Relaxed crystal structures

(XeF2)(N2O4) (P-1), relaxed in optB86b-vdW:
{"group": "P-1", "cell": {"a": 4.622, "b": 5.144, "c": 6.271, "alpha": 79.02, "beta": 88.62, "gamma": 81.06}, "sites": [["Xe", "1a", 0, 0, 0], ["N", "2i", 0.502, 0.6359, 0.5731], ["O", "2i", 0.2884, 0.8031, 0.5382], ["O", "2i", 0.283, 0.3917, 0.3173], ["F", "2i", 0.2969, 0.2339, 0.8617]]}

Li2TaN2F (Pmmn), relaxed in optB86b-vdW:
{"group": "Pmmn", "origin": 2, "cell": {"a": 3.073, "b": 4.11, "c": 9.299}, "sites": [["Li", "2a", 0.25, 0.25, 0.0788], ["Li", "2a", 0.25, 0.25, 0.7831], ["Ta", "2a", 0.25, 0.25, 0.393], ["N", "2b", 0.25, 0.75, 0.4315], ["N", "2b", 0.25, 0.75, 0.7426], ["F", "2b", 0.25, 0.75, 0.0728]]}

Mg2NF (I41/amd), relaxed in optB86b-vdW:
{"group": "I4_1/amd", "origin": 2, "cell": {"a": 4.201, "c": 10.044}, "sites": [["Mg", "8e", 0, 0.25, 0.0881], ["N", "4a", 0, 0.75, 0.125], ["F", "4b", 0, 0.25, 0.375]]}

La2NBr2F (Ibam), relaxed in optB86b-vdW:
{"group": "Ibam", "cell": {"a": 5.991, "b": 14.626, "c": 5.956}, "sites": [["La", "8j", 0.216, 0.0852, 0], ["N", "4a", 0, 0, 0.25], ["Br", "8j", 0.2318, 0.318, 0], ["F", "4b", 0.5, 0, 0.25]]}

Pr2NBr2F (Ibam), relaxed in optB86b-vdW:
{"group": "Ibam", "cell": {"a": 5.914, "b": 14.487, "c": 5.96}, "sites": [["Pr", "8j", 0.2163, 0.0852, 0], ["N", "4a", 0, 0, 0.25], ["Br", "8j", 0.2309, 0.3168, 0], ["F", "4b", 0.5, 0, 0.25]]}

(NO2)PtF6 (Cmmm), relaxed in optB86b-vdW:
{"group": "Cmmm", "cell": {"a": 7.016, "b": 6.711, "c": 5.563}, "sites": [["Pt", "2a", 0, 0, 0], ["N", "2c", 0.5, 0, 0.5], ["O", "4j", 0, 0.3317, 0.5], ["F", "4i", 0, 0.2846, 0], ["F", "8o", 0.19, 0, 0.2472]]}

Li2TaN2F (P-3m1), relaxed in optB86b-vdW:
{"group": "P-3m1", "cell": {"a": 3.06, "c": 7.332}, "sites": [["Ta", "1a", 0, 0, 0], ["N", "2d", "1/3", "2/3", 0.153], ["Li", "2d", "1/3", "2/3", 0.6539], ["F", "1b", 0, 0, 0.5]]}
